Relaxed structures: Pm-3n Nb3Ge(100) on Im-3m W(100)

2 cells of Nb3Ge(100) on 5 of W(100), with [01-1] along [02-1]; the film is strained by −2.7% and −2.7% in the plane and +2.2% along its normal. The learned potential PET-MAD placed the film on the substrate, for up to three pairs of terminations. DFT then relaxed up to 6 Å on each side of the interface, with the rest of the substrate held and the rest of the film rigid, and the same atoms of each slab alone.

The interface (10 Ge, 30 Nb and 40 W atoms), relaxed in r2SCAN+rVV10:
80
Lattice="3.1589 6.3177 0 -6.3177 3.1589 0 0 0 38.4" pbc="T T F"
W -1.573 1.579 7.211
W -4.732 4.738 7.211
W -1.573 4.738 7.211
W 1.586 4.738 7.211
W -1.573 7.897 7.211
W -6.315 3.159 8.606
W -3.156 3.159 8.606
W 0.002 3.159 8.606
W -3.156 6.318 8.606
W 0.002 6.318 8.606
W -1.579 1.58 10.256
W -4.738 4.738 10.256
W -1.579 4.738 10.256
W 1.58 4.738 10.256
W -1.579 7.897 10.256
W 0 0 11.8
W -3.159 3.159 11.8
W 0 3.159 11.8
W -3.159 6.318 11.8
W 0 6.318 11.8
W -1.58 1.584 13.4
W -4.737 4.742 13.396
W -1.58 4.739 13.403
W 1.574 4.742 13.399
W -1.584 7.899 13.389
W -0.004 0.005 14.977
W -3.162 3.157 14.962
W 0.002 3.16 14.98
W -3.162 6.317 14.962
W -0.003 6.315 14.963
W -1.588 7.892 16.542
W -1.575 1.581 16.584
W -1.569 4.736 16.572
W 1.572 4.735 16.572
W -4.742 4.762 16.573
W -0.005 0.047 18.11
W -3.143 3.192 18.074
W -3.15 6.296 18.129
W -0.001 6.303 18.088
W -0.036 3.16 18.215
Nb -1.508 7.997 19.589
Nb 1.569 4.798 19.721
Nb -4.662 4.764 19.835
Nb -1.643 1.553 19.943
Nb -2.099 4.101 20.609
Ge -0.327 6.076 21.025
Ge -6.211 3.111 21.201
Nb -3.106 6.601 21.401
Nb 0.323 3.328 21.681
Nb -3.845 2.156 22.177
Nb 1.336 6.26 23.217
Nb -3.483 4.753 23.493
Ge -1.499 2.767 23.646
Nb -1.049 5.531 23.576
Nb -5.778 4.016 23.702
Ge -2.918 7.569 23.841
Nb 0.918 3.587 24.688
Nb -3.734 2 24.847
Nb -1.01 1.621 26.182
Nb -1.79 3.974 26.182
Ge -4.56 4.374 26.179
Ge 0.179 5.953 26.179
Nb -2.59 6.359 26.182
Nb -3.37 8.712 26.182
Nb -3.769 2.006 27.512
Nb 0.969 3.586 27.512
Ge -1.401 2.793 28.732
Ge -2.98 7.531 28.732
Nb -5.738 3.981 28.775
Nb -3.379 4.768 28.779
Nb -1 5.561 28.775
Nb 1.359 6.347 28.779
Nb -3.768 2.008 30.216
Nb 0.97 3.587 30.216
Ge -4.559 4.375 31.242
Ge 0.179 5.955 31.242
Nb -1.022 1.654 31.275
Nb -1.786 3.942 31.267
Nb -2.602 6.392 31.275
Nb -3.365 8.681 31.267

The strained slab of Pm-3n Nb3Ge(100) alone (10 Ge and 30 Nb atoms), relaxed in r2SCAN+rVV10:
40
Lattice="3.1589 6.3177 0 -6.3177 3.1589 0 0 0 25.6" pbc="T T F"
Nb -3.828 2.017 7.039
Nb 0.91 3.596 7.039
Nb -1.082 1.675 8.311
Nb -1.836 3.938 8.311
Ge -4.618 4.386 8.253
Ge 0.12 5.966 8.253
Nb -2.661 6.413 8.311
Nb -3.416 8.677 8.311
Nb -3.827 2.017 9.523
Nb 0.911 3.597 9.523
Ge -1.46 2.806 10.897
Nb -5.82 3.985 10.872
Nb -3.416 4.787 10.874
Nb -1.082 5.564 10.872
Nb 1.322 6.366 10.874
Ge -3.039 7.545 10.897
Nb -3.831 2.015 12.16
Nb 0.908 3.595 12.16
Nb -1.069 1.631 13.481
Nb -1.849 3.984 13.481
Ge -4.618 4.384 13.479
Ge 0.12 5.963 13.479
Nb -2.648 6.369 13.481
Nb -3.428 8.722 13.481
Nb -3.827 2.016 14.812
Nb 0.911 3.595 14.812
Ge -1.459 2.803 16.031
Ge -3.039 7.541 16.031
Nb -5.796 3.991 16.074
Nb -3.437 4.777 16.079
Nb -1.058 5.571 16.074
Nb 1.301 6.357 16.079
Nb -3.826 2.018 17.516
Nb 0.912 3.597 17.516
Ge -4.617 4.385 18.542
Ge 0.121 5.964 18.542
Nb -1.081 1.663 18.574
Nb -1.844 3.952 18.567
Nb -2.66 6.402 18.574
Nb -3.423 8.691 18.567

The interface (10 Ge, 30 Nb and 40 W atoms), relaxed in r2SCAN+rVV10:
80
Lattice="3.1589 6.3177 0 -6.3177 3.1589 0 0 0 38.4" pbc="T T F"
W -1.573 1.579 6.877
W -4.732 4.738 6.877
W -1.573 4.738 6.877
W 1.586 4.738 6.877
W -1.573 7.897 6.877
W -6.315 3.159 8.272
W -3.156 3.159 8.272
W 0.002 3.159 8.272
W -3.156 6.318 8.272
W 0.002 6.318 8.272
W -1.579 1.58 9.923
W -4.738 4.738 9.923
W -1.579 4.738 9.923
W 1.58 4.738 9.923
W -1.579 7.897 9.923
W 0 0 11.466
W -3.159 3.159 11.466
W 0 3.159 11.466
W -3.159 6.318 11.466
W 0 6.318 11.466
W -1.583 1.58 13.063
W -4.739 4.74 13.057
W -1.581 4.741 13.06
W 1.58 4.745 13.062
W -1.577 7.901 13.055
W -0.002 0.006 14.642
W -3.167 3.16 14.645
W -0.015 3.151 14.643
W -3.169 6.326 14.607
W -0.004 6.323 14.646
W -4.755 4.748 16.228
W -1.585 4.747 16.203
W 1.575 4.743 16.215
W -1.585 7.907 16.191
W -1.602 1.563 16.28
W -3.204 6.314 17.701
W -0.019 0.024 17.794
W -3.09 3.25 17.78
W -0.048 3.243 17.848
W -0.025 6.127 17.878
Nb -1.46 7.937 19.15
Nb -4.9 4.973 19.494
Ge 1.794 4.646 19.554
Nb -1.628 1.261 19.669
Ge -3.145 3.332 20.386
Nb -2.263 5.858 20.384
Nb -0.58 3.771 20.632
Nb -2.663 9.001 21.177
Nb 0.854 6.034 22.175
Ge -0.243 1.778 22.53
Nb 1.768 3.79 22.466
Nb -3.006 2.123 22.641
Nb -3.777 4.556 22.616
Ge -1.842 6.633 22.802
Nb -1.044 4.122 23.649
Nb -2.663 8.955 23.831
Nb -1.446 1.415 25.142
Nb 0.907 2.194 25.145
Ge -3.427 3.384 25.144
Ge 1.311 4.963 25.144
Nb -3.025 6.153 25.142
Nb -0.673 6.932 25.145
Nb -1.057 4.173 26.47
Nb -2.636 8.912 26.47
Ge -0.271 1.803 27.708
Ge -1.851 6.541 27.708
Nb -3.038 2.203 27.773
Nb 1.701 3.783 27.773
Nb -3.823 4.565 27.773
Nb 0.916 6.145 27.773
Nb -1.06 4.173 29.15
Nb -2.639 8.911 29.15
Nb -1.409 1.428 30.325
Nb 0.864 2.186 30.338
Nb -2.989 6.166 30.325
Nb -0.715 6.924 30.338
Ge -3.432 3.387 30.353
Ge 1.306 4.966 30.353
Nb -1.062 4.178 31.606
Nb -2.641 8.916 31.606

The strained slab of Pm-3n Nb3Ge(100) alone (10 Ge and 30 Nb atoms), relaxed in r2SCAN+rVV10:
40
Lattice="3.1589 6.3177 0 -6.3177 3.1589 0 0 0 25.6" pbc="T T F"
Nb -1.483 1.451 7.018
Nb 0.801 2.212 7.019
Ge -3.501 3.41 6.966
Ge 1.238 4.99 6.966
Nb -3.063 6.189 7.017
Nb -0.779 6.95 7.018
Nb -1.132 4.2 8.03
Nb -2.711 8.938 8.03
Ge -0.341 1.831 9.547
Nb -3.109 2.236 9.522
Nb 1.629 3.816 9.522
Nb -3.892 4.584 9.523
Nb 0.847 6.164 9.522
Ge -1.921 6.569 9.547
Nb -1.131 4.2 10.795
Nb -2.711 8.938 10.795
Nb -1.518 1.441 12.112
Nb 0.834 2.22 12.115
Ge -3.5 3.41 12.114
Ge 1.238 4.99 12.114
Nb -3.098 6.18 12.112
Nb -0.745 6.958 12.115
Nb -1.129 4.2 13.44
Nb -2.709 8.938 13.44
Ge -0.344 1.829 14.678
Nb -3.11 2.23 14.743
Nb 1.628 3.809 14.743
Nb -3.895 4.591 14.743
Nb 0.843 6.171 14.743
Ge -1.923 6.567 14.678
Nb -1.132 4.199 16.12
Nb -2.712 8.937 16.12
Nb -1.482 1.454 17.295
Nb 0.792 2.212 17.308
Ge -3.505 3.413 17.323
Ge 1.234 4.992 17.323
Nb -3.061 6.193 17.295
Nb -0.788 6.95 17.308
Nb -1.134 4.204 18.576
Nb -2.713 8.942 18.576
